Relaxed structures from a DFT study of As substituting for Si at the (114)[1-10] symmetric tilt grain boundary in C11b MoSi2

They can include metastable forms and reference structures, such as a clean host or a free molecule. Learned potentials proposed many of the starting structures, and made any amorphous part.

A periodic cell (AsMo48Si95), relaxed in r2SCAN with the first 24 atoms held:
144
Lattice="6.792 -5.9819 0 6.792 5.9819 0 0 0 24.0344" pbc="T T T"
Si 7.597 -3.349 0.242
Si 5.333 2.633 0.242
Si 9.861 2.633 0.242
Mo 2.32 -0.952 0.492
Mo 6.848 -0.952 0.492
Mo 11.376 -0.952 0.492
Si 2.655 1.518 0.981
Si 7.183 1.518 0.981
Si 11.711 1.518 0.981
Si 4.716 -1.73 1.651
Si 9.244 -1.73 1.651
Si 6.98 4.252 1.651
Si 2.054 0.121 22.04
Si 6.582 0.121 22.04
Si 11.11 0.121 22.04
Si 6.552 -2.538 22.349
Si 4.288 3.444 22.349
Si 8.816 3.444 22.349
Mo 6.556 -5.119 22.925
Mo 4.292 0.863 22.925
Mo 8.82 0.863 22.925
Si 4.53 -1.563 23.307
Si 9.058 -1.563 23.307
Si 6.794 4.419 23.307
Mo 7.044 -5.203 2.062
Mo 4.78 0.78 2.063
Mo 9.308 0.779 2.063
Si 6.969 -2.638 2.552
Si 4.706 3.346 2.556
Si 9.233 3.346 2.556
Si 2.487 -0.052 3.005
Si 7.016 -0.051 3.005
Si 11.544 -0.052 3.005
Mo 4.739 -3.478 3.511
Mo 9.268 -3.478 3.511
Mo 7.003 2.505 3.514
Si 4.744 -0.903 4.047
Si 9.274 -0.904 4.047
Si 7.009 5.077 4.048
Si 7.004 -4.335 4.484
Si 4.739 1.648 4.487
Si 9.268 1.648 4.486
Mo 2.486 -1.773 4.992
Mo 7.014 -1.774 4.985
Mo 11.542 -1.773 4.993
Si 2.481 0.783 5.5
Si 7.011 0.788 5.507
Si 11.54 0.783 5.5
Si 4.745 -2.627 5.967
Si 9.277 -2.627 5.967
Si 7.011 3.352 5.976
Mo 0.222 -0.061 6.467
Mo 4.751 -0.058 6.47
Mo 9.278 -0.058 6.469
Si 7.013 -3.477 6.99
Si 4.756 2.51 7
Si 9.27 2.51 6.999
Si 7.013 -0.924 7.426
Si 2.482 -0.901 7.466
Si 11.544 -0.902 7.466
Mo 2.475 1.642 7.958
Mo 7.011 1.633 7.973
Mo 11.547 1.642 7.957
Si 4.736 -1.754 8.456
Si 9.286 -1.755 8.454
Si 7.01 4.23 8.465
Si 7.018 -5.204 8.908
Si 4.699 0.793 8.9
Si 9.339 0.793 8.9
Mo 7.001 -2.636 9.391
Mo 4.741 3.346 9.406
Mo 9.267 3.349 9.404
Si 2.481 -0.117 10.024
Si 11.564 -0.116 10.021
As 7.019 -0.142 10.071
Si 4.777 -3.444 10.338
Si 9.303 -3.442 10.338
Si 7.054 2.588 10.357
Mo 4.759 -0.868 10.898
Mo 9.335 -0.869 10.89
Mo 7.045 5.121 10.903
Si 6.811 -4.403 11.291
Si 4.523 1.575 11.301
Si 9.089 1.581 11.303
Si 3.75 -2.627 12.283
Si 8.289 -2.608 12.282
Si 5.995 3.365 12.278
Mo 2.213 0.961 12.509
Mo 6.723 0.968 12.529
Mo 11.285 0.953 12.503
Si 1.875 -1.519 13.009
Si 6.404 -1.528 13.037
Si 10.921 -1.516 13.011
Si 6.608 -4.255 13.674
Si 4.344 1.723 13.682
Si 8.855 1.727 13.683
Mo 4.271 -0.783 14.09
Mo 8.802 -0.777 14.093
Mo 6.539 5.202 14.085
Si 4.351 -3.351 14.583
Si 8.881 -3.346 14.581
Si 6.614 2.64 14.583
Si 2.04 0.052 15.032
Si 6.567 0.058 15.035
Si 11.1 0.052 15.03
Mo 6.582 -2.502 15.531
Mo 4.317 3.481 15.535
Mo 8.847 3.48 15.534
Si 6.578 -5.077 16.073
Si 4.313 0.903 16.076
Si 8.842 0.904 16.076
Si 4.319 -1.648 16.515
Si 8.848 -1.647 16.515
Si 6.584 4.334 16.514
Mo 2.046 1.774 17.014
Mo 6.574 1.774 17.017
Mo 11.104 1.773 17.014
Si 2.051 -0.784 17.528
Si 6.579 -0.784 17.529
Si 11.107 -0.784 17.528
Si 6.579 -3.358 17.999
Si 4.315 2.626 17.997
Si 8.843 2.625 17.997
Mo 4.313 0.058 18.492
Mo 8.841 0.059 18.492
Mo 13.369 0.059 18.491
Si 4.314 -2.513 19.025
Si 8.842 -2.513 19.025
Si 6.578 3.469 19.025
Si 2.051 0.901 19.492
Si 6.579 0.901 19.493
Si 11.107 0.9 19.493
Mo 2.055 -1.641 19.984
Mo 6.582 -1.641 19.983
Mo 11.11 -1.641 19.984
Si 6.582 -4.235 20.492
Si 4.318 1.748 20.492
Si 8.846 1.748 20.492
Si 4.313 -0.783 20.931
Si 8.841 -0.783 20.931
Si 6.577 5.199 20.931
Mo 4.328 -3.349 21.43
Mo 8.856 -3.35 21.43
Mo 6.592 2.632 21.431

A periodic cell (AsMo48Si95), relaxed in r2SCAN with the first 24 atoms held:
144
Lattice="6.792 -5.9819 0 6.792 5.9819 0 0 0 24.0344" pbc="T T T"
Si 7.597 -3.349 0.242
Si 5.333 2.633 0.242
Si 9.861 2.633 0.242
Mo 2.32 -0.952 0.492
Mo 6.848 -0.952 0.492
Mo 11.376 -0.952 0.492
Si 2.655 1.518 0.981
Si 7.183 1.518 0.981
Si 11.711 1.518 0.981
Si 4.716 -1.73 1.651
Si 9.244 -1.73 1.651
Si 6.98 4.252 1.651
Si 2.054 0.121 22.04
Si 6.582 0.121 22.04
Si 11.11 0.121 22.04
Si 6.552 -2.538 22.349
Si 4.288 3.444 22.349
Si 8.816 3.444 22.349
Mo 6.556 -5.119 22.925
Mo 4.292 0.863 22.925
Mo 8.82 0.863 22.925
Si 4.53 -1.563 23.307
Si 9.058 -1.563 23.307
Si 6.794 4.419 23.307
Mo 7.052 -5.202 2.061
Mo 4.787 0.78 2.061
Mo 9.316 0.78 2.061
Si 6.975 -2.636 2.555
Si 4.712 3.346 2.556
Si 9.239 3.346 2.557
Si 2.496 -0.052 3.006
Si 7.024 -0.051 3.006
Si 11.552 -0.052 3.005
Mo 4.749 -3.478 3.509
Mo 9.277 -3.479 3.509
Mo 7.013 2.504 3.51
Si 4.756 -0.904 4.048
Si 9.285 -0.904 4.047
Si 7.021 5.077 4.049
Si 7.016 -4.335 4.486
Si 4.752 1.647 4.487
Si 9.279 1.648 4.487
Mo 2.499 -1.774 4.993
Mo 7.026 -1.774 4.988
Mo 11.555 -1.774 4.989
Si 2.496 0.782 5.501
Si 7.026 0.783 5.503
Si 11.554 0.781 5.5
Si 4.763 -2.629 5.969
Si 9.291 -2.628 5.968
Si 7.027 3.355 5.973
Mo 0.239 -0.061 6.468
Mo 4.766 -0.061 6.467
Mo 9.297 -0.06 6.462
Si 7.032 -3.474 6.994
Si 4.769 2.508 6.996
Si 9.296 2.509 7.003
Si 2.502 -0.904 7.472
Si 7.033 -0.902 7.463
Si 11.561 -0.905 7.465
Mo 2.503 1.636 7.955
Mo 7.034 1.64 7.962
Mo 11.559 1.638 7.956
Si 4.766 -1.756 8.458
Si 9.298 -1.752 8.452
Si 7.032 4.232 8.472
Si 7.039 -5.199 8.91
Si 4.778 0.78 8.904
Si 9.31 0.777 8.903
Mo 7.024 -2.632 9.394
Mo 4.761 3.342 9.407
Mo 9.285 3.348 9.43
Si 2.509 -0.123 10.027
Si 7.058 -0.123 10.012
Si 11.584 -0.119 10.017
Si 4.816 -3.463 10.32
Si 9.32 -3.456 10.315
Si 7.052 2.536 10.339
Mo 4.817 -0.884 10.881
Mo 9.363 -0.889 10.873
Mo 7.069 5.12 10.906
Si 6.828 -4.403 11.298
Si 4.539 1.547 11.281
Si 9.039 1.514 11.286
Si 3.64 -2.642 12.165
Si 5.979 3.365 12.241
Si 8.42 -2.615 12.282
Mo 2.206 0.961 12.518
Mo 6.709 0.966 12.528
Mo 11.272 0.962 12.501
As 6.404 -1.552 12.93
Si 1.857 -1.521 13.044
Si 10.921 -1.505 13.005
Si 6.591 -4.307 13.692
Si 4.334 1.736 13.668
Si 8.845 1.725 13.674
Mo 4.248 -0.78 14.079
Mo 8.784 -0.78 14.097
Mo 6.518 5.192 14.093
Si 8.858 -3.352 14.59
Si 4.317 -3.348 14.558
Si 6.596 2.636 14.575
Si 2.023 0.052 15.039
Si 11.077 0.056 15.028
Si 6.55 0.073 15.062
Mo 6.566 -2.502 15.52
Mo 4.301 3.481 15.532
Mo 8.83 3.483 15.53
Si 6.559 -5.083 16.081
Si 4.295 0.906 16.071
Si 8.83 0.91 16.075
Si 4.307 -1.648 16.503
Si 8.832 -1.647 16.515
Si 6.567 4.332 16.517
Mo 2.032 1.774 17.015
Mo 6.561 1.777 17.02
Mo 11.091 1.775 17.011
Si 2.04 -0.785 17.529
Si 6.565 -0.786 17.53
Si 11.095 -0.783 17.528
Si 6.566 -3.356 17.996
Si 4.303 2.625 17.997
Si 8.832 2.624 17.999
Mo 4.302 0.059 18.489
Mo 8.83 0.058 18.491
Mo 13.359 0.06 18.492
Si 4.305 -2.512 19.022
Si 8.834 -2.513 19.025
Si 6.569 3.47 19.026
Si 2.043 0.9 19.494
Si 6.57 0.901 19.493
Si 11.098 0.902 19.491
Mo 2.048 -1.641 19.983
Mo 6.576 -1.641 19.981
Mo 11.103 -1.64 19.983
Si 6.576 -4.234 20.492
Si 4.313 1.747 20.492
Si 8.841 1.747 20.492
Si 4.309 -0.783 20.93
Si 8.836 -0.783 20.931
Si 6.572 5.199 20.932
Mo 4.324 -3.349 21.429
Mo 8.852 -3.349 21.43
Mo 6.588 2.632 21.431

A periodic cell (AsMo48Si95), relaxed in r2SCAN with the first 24 atoms held:
144
Lattice="6.792 -5.9819 0 6.792 5.9819 0 0 0 24.0344" pbc="T T T"
Si 7.597 -3.349 0.242
Si 5.333 2.633 0.242
Si 9.861 2.633 0.242
Mo 2.32 -0.952 0.492
Mo 6.848 -0.952 0.492
Mo 11.376 -0.952 0.492
Si 2.655 1.518 0.981
Si 7.183 1.518 0.981
Si 11.711 1.518 0.981
Si 4.716 -1.73 1.651
Si 9.244 -1.73 1.651
Si 6.98 4.252 1.651
Si 2.054 0.121 22.04
Si 6.582 0.121 22.04
Si 11.11 0.121 22.04
Si 6.552 -2.538 22.349
Si 4.288 3.444 22.349
Si 8.816 3.444 22.349
Mo 6.556 -5.119 22.925
Mo 4.292 0.863 22.925
Mo 8.82 0.863 22.925
Si 4.53 -1.563 23.307
Si 9.058 -1.563 23.307
Si 6.794 4.419 23.307
Mo 7.04 -5.203 2.058
Mo 4.776 0.779 2.059
Mo 9.304 0.779 2.059
Si 6.966 -2.637 2.554
Si 4.701 3.345 2.554
Si 9.229 3.345 2.554
Si 2.483 -0.051 3.004
Si 7.01 -0.052 3.004
Si 11.538 -0.052 3.003
Mo 4.733 -3.478 3.508
Mo 9.261 -3.478 3.509
Mo 6.997 2.503 3.508
Si 4.738 -0.904 4.047
Si 9.265 -0.904 4.047
Si 7.001 5.076 4.042
Si 6.996 -4.335 4.482
Si 4.732 1.647 4.484
Si 9.259 1.647 4.484
Mo 2.478 -1.774 4.986
Mo 7.005 -1.774 4.986
Mo 11.532 -1.774 4.986
Si 2.473 0.785 5.5
Si 7 0.782 5.499
Si 11.528 0.782 5.497
Si 4.737 -2.627 5.965
Si 9.265 -2.627 5.968
Si 7.001 3.354 5.966
Mo 0.21 -0.062 6.454
Mo 4.738 -0.058 6.464
Mo 9.267 -0.059 6.464
Si 7 -3.467 6.993
Si 4.738 2.509 6.995
Si 9.262 2.511 6.992
Si 2.472 -0.901 7.461
Si 7.001 -0.902 7.466
Si 11.526 -0.905 7.459
Mo 2.468 1.639 7.963
Mo 6.997 1.637 7.956
Mo 11.526 1.635 7.958
Si 9.257 -1.754 8.459
Si 4.734 -1.747 8.454
Si 6.994 4.224 8.456
Si 7.005 -5.222 8.861
Si 4.742 0.781 8.904
Si 9.262 0.782 8.902
Mo 6.984 -2.633 9.383
Mo 4.728 3.346 9.396
Mo 9.243 3.352 9.39
Si 2.487 -0.123 10.013
Si 7.008 -0.129 10.021
Si 11.521 -0.138 10
Si 4.701 -3.428 10.306
Si 9.317 -3.415 10.346
Si 7.029 2.529 10.333
Mo 4.773 -0.879 10.894
Mo 9.295 -0.864 10.896
Mo 7.031 5.114 10.886
As 6.798 -4.407 11.32
Si 4.544 1.559 11.285
Si 9.064 1.572 11.288
Si 3.754 -2.627 12.29
Si 6.018 3.357 12.274
Si 8.359 -2.592 12.352
Mo 2.228 0.959 12.515
Mo 6.742 0.955 12.511
Mo 11.272 0.956 12.517
Si 1.879 -1.529 13.005
Si 6.423 -1.523 12.979
Si 10.944 -1.518 13.007
Si 6.606 -4.274 13.746
Si 4.351 1.726 13.674
Si 8.872 1.729 13.674
Mo 4.292 -0.782 14.084
Mo 8.829 -0.772 14.104
Mo 6.554 5.199 14.094
Si 8.897 -3.352 14.604
Si 4.359 -3.344 14.584
Si 6.626 2.63 14.581
Si 2.059 0.046 15.034
Si 6.584 0.048 15.027
Si 11.108 0.051 15.039
Mo 6.595 -2.503 15.539
Mo 4.332 3.478 15.539
Mo 8.855 3.481 15.536
Si 6.59 -5.09 16.098
Si 4.329 0.903 16.074
Si 8.853 0.907 16.078
Si 4.33 -1.649 16.516
Si 8.86 -1.647 16.523
Si 6.595 4.329 16.519
Mo 2.059 1.771 17.02
Mo 6.585 1.771 17.017
Mo 11.114 1.773 17.018
Si 2.061 -0.786 17.53
Si 6.588 -0.783 17.53
Si 11.116 -0.785 17.532
Si 6.587 -3.355 18
Si 4.324 2.624 18
Si 8.851 2.624 17.999
Mo 4.32 0.058 18.492
Mo 8.849 0.058 18.495
Mo 13.377 0.057 18.497
Si 4.321 -2.513 19.026
Si 8.849 -2.514 19.028
Si 6.585 3.468 19.026
Si 2.058 0.899 19.496
Si 6.585 0.9 19.494
Si 11.112 0.9 19.495
Mo 2.059 -1.641 19.985
Mo 6.587 -1.641 19.985
Mo 11.116 -1.641 19.985
Si 6.586 -4.235 20.494
Si 4.322 1.747 20.493
Si 8.85 1.747 20.494
Si 4.316 -0.783 20.931
Si 8.844 -0.783 20.932
Si 6.58 5.198 20.934
Mo 4.331 -3.35 21.43
Mo 8.859 -3.35 21.431
Mo 6.595 2.632 21.431

A periodic cell (AsMo48Si95), relaxed in r2SCAN with the first 24 atoms held:
144
Lattice="6.792 -5.9819 0 6.792 5.9819 0 0 0 24.0344" pbc="T T T"
Si 7.597 -3.349 0.242
Si 5.333 2.633 0.242
Si 9.861 2.633 0.242
Mo 2.32 -0.952 0.492
Mo 6.848 -0.952 0.492
Mo 11.376 -0.952 0.492
Si 2.655 1.518 0.981
Si 7.183 1.518 0.981
Si 11.711 1.518 0.981
Si 4.716 -1.73 1.651
Si 9.244 -1.73 1.651
Si 6.98 4.252 1.651
Si 2.054 0.121 22.04
Si 6.582 0.121 22.04
Si 11.11 0.121 22.04
Si 6.552 -2.538 22.349
Si 4.288 3.444 22.349
Si 8.816 3.444 22.349
Mo 6.556 -5.119 22.925
Mo 4.292 0.863 22.925
Mo 8.82 0.863 22.925
Si 4.53 -1.563 23.307
Si 9.058 -1.563 23.307
Si 6.794 4.419 23.307
Mo 7.048 -5.201 2.06
Mo 4.784 0.781 2.061
Mo 9.312 0.781 2.061
Si 6.973 -2.634 2.556
Si 4.709 3.347 2.555
Si 9.237 3.347 2.556
Si 2.492 -0.05 3.005
Si 7.02 -0.05 3.006
Si 11.548 -0.05 3.005
Mo 4.745 -3.476 3.51
Mo 9.272 -3.476 3.509
Mo 7.008 2.506 3.509
Si 4.751 -0.902 4.049
Si 9.279 -0.901 4.048
Si 7.016 5.079 4.046
Si 7.01 -4.332 4.485
Si 4.746 1.65 4.486
Si 9.274 1.65 4.487
Mo 2.493 -1.771 4.99
Mo 7.021 -1.77 4.99
Mo 11.549 -1.771 4.988
Si 2.491 0.786 5.5
Si 7.018 0.787 5.503
Si 11.546 0.787 5.501
Si 4.755 -2.623 5.971
Si 9.284 -2.624 5.968
Si 7.02 3.358 5.97
Mo 0.232 -0.056 6.462
Mo 4.759 -0.057 6.468
Mo 9.287 -0.055 6.465
Si 7.024 -3.465 6.997
Si 4.76 2.514 6.995
Si 9.287 2.514 7
Si 2.497 -0.9 7.467
Si 7.023 -0.895 7.467
Si 11.551 -0.898 7.463
Mo 2.494 1.644 7.955
Mo 7.022 1.643 7.96
Mo 11.551 1.645 7.96
Si 4.757 -1.746 8.469
Si 9.29 -1.746 8.457
Si 7.024 4.231 8.461
Si 7.032 -5.211 8.878
Si 4.767 0.787 8.905
Si 9.294 0.787 8.905
Mo 7.016 -2.626 9.413
Mo 4.751 3.354 9.397
Mo 9.276 3.354 9.413
Si 2.506 -0.115 10.018
Si 7.032 -0.112 10.026
Si 11.563 -0.118 10.02
Si 4.789 -3.447 10.332
Si 9.328 -3.439 10.325
Si 7.04 2.543 10.337
Mo 4.796 -0.862 10.901
Mo 9.333 -0.867 10.884
Mo 7.062 5.112 10.891
Si 6.853 -4.428 11.207
Si 4.552 1.575 11.281
Si 9.053 1.556 11.28
Si 3.706 -2.622 12.229
Si 8.293 -2.604 12.24
Si 6.016 3.376 12.276
Mo 2.228 0.964 12.499
Mo 6.728 0.973 12.517
Mo 11.225 0.956 12.52
Si 1.862 -1.514 13.014
Si 6.412 -1.483 12.969
Si 10.915 -1.525 12.988
As 6.58 -4.28 13.634
Si 4.352 1.729 13.663
Si 8.856 1.727 13.666
Mo 4.273 -0.787 14.075
Mo 8.792 -0.783 14.082
Mo 6.523 5.192 14.103
Si 4.285 -3.331 14.591
Si 8.92 -3.334 14.575
Si 6.607 2.626 14.579
Si 2.048 0.04 15.035
Si 6.561 0.043 15.029
Si 11.073 0.042 15.036
Mo 6.574 -2.503 15.531
Mo 4.317 3.478 15.536
Mo 8.833 3.48 15.536
Si 6.567 -5.104 16.11
Si 4.31 0.901 16.068
Si 8.831 0.902 16.072
Si 8.836 -1.652 16.512
Si 4.32 -1.65 16.513
Si 6.575 4.325 16.523
Mo 2.038 1.77 17.004
Mo 6.569 1.768 17.015
Mo 11.097 1.77 17.013
Si 2.046 -0.787 17.53
Si 6.574 -0.789 17.523
Si 11.099 -0.788 17.531
Si 6.573 -3.356 17.993
Si 4.31 2.622 17.996
Si 8.836 2.621 18
Mo 4.307 0.057 18.487
Mo 8.836 0.056 18.489
Mo 13.363 0.055 18.5
Si 4.31 -2.515 19.025
Si 8.839 -2.516 19.023
Si 6.574 3.465 19.027
Si 2.047 0.899 19.492
Si 6.575 0.897 19.493
Si 11.102 0.898 19.495
Mo 2.052 -1.643 19.983
Mo 6.579 -1.643 19.981
Mo 11.106 -1.643 19.983
Si 6.58 -4.236 20.493
Si 4.316 1.746 20.492
Si 8.843 1.746 20.493
Si 4.312 -0.784 20.93
Si 8.838 -0.784 20.93
Si 6.574 5.196 20.935
Mo 4.326 -3.35 21.429
Mo 8.854 -3.35 21.428
Mo 6.59 2.631 21.43

A periodic cell (AsMo48Si95), relaxed in r2SCAN with the first 24 atoms held:
144
Lattice="6.792 -5.9819 0 6.792 5.9819 0 0 0 24.0344" pbc="T T T"
Si 7.597 -3.349 0.242
Si 5.333 2.633 0.242
Si 9.861 2.633 0.242
Mo 2.32 -0.952 0.492
Mo 6.848 -0.952 0.492
Mo 11.376 -0.952 0.492
Si 2.655 1.518 0.981
Si 7.183 1.518 0.981
Si 11.711 1.518 0.981
Si 4.716 -1.73 1.651
Si 9.244 -1.73 1.651
Si 6.98 4.252 1.651
Si 2.054 0.121 22.04
Si 6.582 0.121 22.04
Si 11.11 0.121 22.04
Si 6.552 -2.538 22.349
Si 4.288 3.444 22.349
Si 8.816 3.444 22.349
Mo 6.556 -5.119 22.925
Mo 4.292 0.863 22.925
Mo 8.82 0.863 22.925
Si 4.53 -1.563 23.307
Si 9.058 -1.563 23.307
Si 6.794 4.419 23.307
Mo 7.043 -5.203 2.064
Mo 4.78 0.78 2.064
Mo 9.307 0.78 2.066
Si 6.968 -2.635 2.554
Si 4.706 3.346 2.554
Si 9.233 3.346 2.555
Si 2.487 -0.053 3.003
Si 7.014 -0.051 3.004
Si 11.544 -0.051 3.004
Mo 4.74 -3.476 3.515
Mo 9.266 -3.479 3.505
Mo 7.001 2.506 3.515
Si 4.742 -0.903 4.048
Si 9.272 -0.897 4.049
Si 7.01 5.078 4.048
Si 7 -4.334 4.484
Si 4.741 1.647 4.484
Si 9.267 1.649 4.489
Mo 2.484 -1.772 4.993
Mo 7.013 -1.772 4.996
Mo 11.539 -1.772 4.996
Si 2.481 0.778 5.5
Si 7.013 0.786 5.503
Si 11.532 0.786 5.502
Si 9.274 -2.653 5.921
Si 4.743 -2.626 5.971
Si 7.012 3.356 5.972
Mo 0.228 -0.056 6.467
Mo 4.741 -0.056 6.467
Mo 9.277 -0.051 6.464
Si 7.002 -3.477 6.996
Si 4.755 2.505 6.997
Si 9.275 2.513 6.998
Si 2.483 -0.903 7.472
Si 6.954 -0.887 7.454
Si 11.596 -0.889 7.454
Mo 2.481 1.641 7.965
Mo 7.01 1.638 7.969
Mo 11.536 1.636 7.966
Si 4.739 -1.752 8.475
As 9.271 -1.75 8.475
Si 7.014 4.23 8.475
Si 7.018 -5.2 8.914
Si 4.75 0.782 8.915
Si 9.282 0.84 8.93
Mo 7.001 -2.635 9.402
Mo 4.734 3.346 9.402
Mo 9.265 3.353 9.41
Si 2.491 -0.127 10.035
Si 7.011 -0.113 10.044
Si 11.557 -0.114 10.041
Si 4.775 -3.446 10.345
Si 7.042 2.541 10.349
Si 9.302 -3.501 10.39
Mo 4.781 -0.871 10.901
Mo 9.315 -0.872 10.898
Mo 7.044 5.113 10.901
Si 6.8 -4.416 11.3
Si 4.554 1.56 11.301
Si 9.059 1.557 11.308
Si 3.733 -2.626 12.27
Si 8.274 -2.616 12.29
Si 6.009 3.362 12.284
Mo 2.211 0.954 12.518
Mo 6.735 0.959 12.519
Mo 11.268 0.956 12.512
Si 1.872 -1.521 13.013
Si 6.398 -1.52 13.009
Si 10.927 -1.518 13.006
Si 6.602 -4.256 13.679
Si 4.339 1.725 13.681
Si 8.864 1.725 13.685
Mo 4.275 -0.781 14.087
Mo 8.804 -0.781 14.09
Mo 6.541 5.203 14.089
Si 4.351 -3.346 14.58
Si 8.88 -3.349 14.585
Si 6.615 2.635 14.585
Si 2.042 0.049 15.036
Si 6.569 0.05 15.034
Si 11.098 0.051 15.032
Mo 6.582 -2.504 15.534
Mo 4.319 3.479 15.534
Mo 8.847 3.478 15.536
Si 6.578 -5.079 16.075
Si 4.315 0.902 16.076
Si 8.843 0.902 16.077
Si 4.321 -1.649 16.514
Si 8.848 -1.649 16.515
Si 6.584 4.333 16.515
Mo 2.048 1.772 17.015
Mo 6.575 1.772 17.016
Mo 11.104 1.772 17.015
Si 2.052 -0.785 17.529
Si 6.579 -0.785 17.529
Si 11.107 -0.785 17.528
Si 6.579 -3.358 17.997
Si 4.315 2.624 17.997
Si 8.843 2.624 17.998
Mo 4.313 0.058 18.492
Mo 8.841 0.058 18.492
Mo 13.369 0.058 18.492
Si 4.315 -2.513 19.025
Si 8.843 -2.513 19.025
Si 6.579 3.469 19.025
Si 2.051 0.9 19.493
Si 6.579 0.9 19.493
Si 11.107 0.9 19.492
Mo 2.055 -1.642 19.984
Mo 6.583 -1.641 19.984
Mo 11.111 -1.641 19.984
Si 6.582 -4.235 20.492
Si 4.318 1.747 20.492
Si 8.846 1.747 20.492
Si 4.313 -0.783 20.931
Si 8.841 -0.784 20.931
Si 6.577 5.199 20.931
Mo 4.328 -3.35 21.431
Mo 8.856 -3.35 21.43
Mo 6.592 2.632 21.431

A periodic cell (AsMo48Si95), relaxed in r2SCAN with the first 24 atoms held:
144
Lattice="6.792 -5.9819 0 6.792 5.9819 0 0 0 24.0344" pbc="T T T"
Si 7.597 -3.349 0.242
Si 5.333 2.633 0.242
Si 9.861 2.633 0.242
Mo 2.32 -0.952 0.492
Mo 6.848 -0.952 0.492
Mo 11.376 -0.952 0.492
Si 2.655 1.518 0.981
Si 7.183 1.518 0.981
Si 11.711 1.518 0.981
Si 4.716 -1.73 1.651
Si 9.244 -1.73 1.651
Si 6.98 4.252 1.651
Si 2.054 0.121 22.04
Si 6.582 0.121 22.04
Si 11.11 0.121 22.04
Si 6.552 -2.538 22.349
Si 4.288 3.444 22.349
Si 8.816 3.444 22.349
Mo 6.556 -5.119 22.925
Mo 4.292 0.863 22.925
Mo 8.82 0.863 22.925
Si 4.53 -1.563 23.307
Si 9.058 -1.563 23.307
Si 6.794 4.419 23.307
Mo 7.044 -5.202 2.06
Mo 4.78 0.78 2.06
Mo 9.308 0.78 2.06
Si 6.969 -2.636 2.556
Si 4.705 3.346 2.556
Si 9.233 3.346 2.555
Si 2.487 -0.05 3.006
Si 7.015 -0.051 3.006
Si 11.542 -0.05 3.006
Mo 4.738 -3.477 3.509
Mo 9.266 -3.477 3.509
Mo 7.002 2.505 3.509
Si 4.744 -0.903 4.048
Si 9.271 -0.903 4.048
Si 7.007 5.079 4.047
Si 7.002 -4.333 4.486
Si 4.738 1.649 4.487
Si 9.266 1.649 4.486
Mo 2.484 -1.772 4.988
Mo 7.012 -1.772 4.989
Mo 11.539 -1.772 4.989
Si 2.481 0.785 5.501
Si 7.008 0.784 5.501
Si 11.535 0.786 5.503
Si 4.745 -2.624 5.97
Si 9.273 -2.625 5.97
Si 7.009 3.357 5.968
Mo 0.219 -0.057 6.463
Mo 4.748 -0.058 6.465
Mo 9.275 -0.058 6.466
Si 7.011 -3.468 6.998
Si 4.747 2.513 6.998
Si 9.274 2.513 6.996
Si 2.482 -0.899 7.464
Si 7.01 -0.9 7.467
Si 11.538 -0.9 7.466
Mo 2.481 1.642 7.957
Mo 7.007 1.64 7.958
Mo 11.535 1.642 7.96
Si 4.744 -1.75 8.465
Si 9.271 -1.748 8.465
Si 7.007 4.231 8.457
Si 7.015 -5.196 8.898
Si 4.753 0.781 8.904
Si 9.276 0.785 8.904
Mo 6.998 -2.632 9.409
Mo 4.735 3.351 9.408
Mo 9.261 3.351 9.397
Si 2.49 -0.119 10.017
Si 7.014 -0.118 10.019
Si 11.529 -0.116 10.014
Si 4.762 -3.439 10.337
Si 9.307 -3.447 10.322
Si 7.043 2.531 10.326
Mo 4.781 -0.872 10.898
Mo 9.304 -0.864 10.899
Mo 7.038 5.112 10.88
Si 6.792 -4.431 11.27
Si 4.53 1.554 11.28
Si 9.075 1.572 11.283
Si 8.247 -2.633 12.23
Si 5.988 3.357 12.24
Si 3.781 -2.62 12.304
Mo 2.202 0.954 12.509
Mo 6.742 0.961 12.509
Mo 11.26 0.953 12.513
Si 1.812 -1.571 12.82
Si 6.411 -1.517 12.994
Si 10.915 -1.528 12.986
Si 6.593 -4.24 13.651
Si 4.351 1.733 13.658
Si 8.869 1.737 13.665
Mo 4.302 -0.776 14.097
Mo 8.805 -0.774 14.078
Mo 6.545 5.204 14.077
Si 4.35 -3.347 14.585
Si 8.881 -3.294 14.552
Si 6.62 2.642 14.566
As 2.045 0.029 14.999
Si 11.094 0.047 15.017
Si 6.577 0.053 15.022
Mo 6.588 -2.506 15.529
Mo 4.319 3.479 15.527
Mo 8.851 3.474 15.542
Si 6.529 -5.062 16.079
Si 4.371 0.92 16.081
Si 8.845 0.897 16.068
Si 4.333 -1.653 16.52
Si 8.851 -1.651 16.513
Si 6.58 4.326 16.512
Mo 2.051 1.774 17.012
Mo 6.585 1.774 17.013
Mo 11.103 1.772 17.014
Si 6.585 -0.784 17.527
Si 11.109 -0.786 17.525
Si 2.054 -0.81 17.571
Si 6.588 -3.357 17.996
Si 4.313 2.626 17.994
Si 8.846 2.621 17.994
Mo 4.314 0.058 18.487
Mo 8.844 0.058 18.487
Mo 13.372 0.059 18.485
Si 4.318 -2.515 19.027
Si 8.845 -2.515 19.02
Si 6.579 3.467 19.025
Si 2.053 0.905 19.489
Si 6.583 0.9 19.492
Si 11.107 0.899 19.494
Mo 2.057 -1.642 19.987
Mo 6.583 -1.641 19.98
Mo 11.113 -1.641 19.98
Si 6.583 -4.235 20.493
Si 4.32 1.747 20.493
Si 8.848 1.746 20.493
Si 4.315 -0.783 20.932
Si 8.842 -0.784 20.93
Si 6.578 5.199 20.931
Mo 4.329 -3.35 21.427
Mo 8.857 -3.35 21.425
Mo 6.593 2.632 21.427
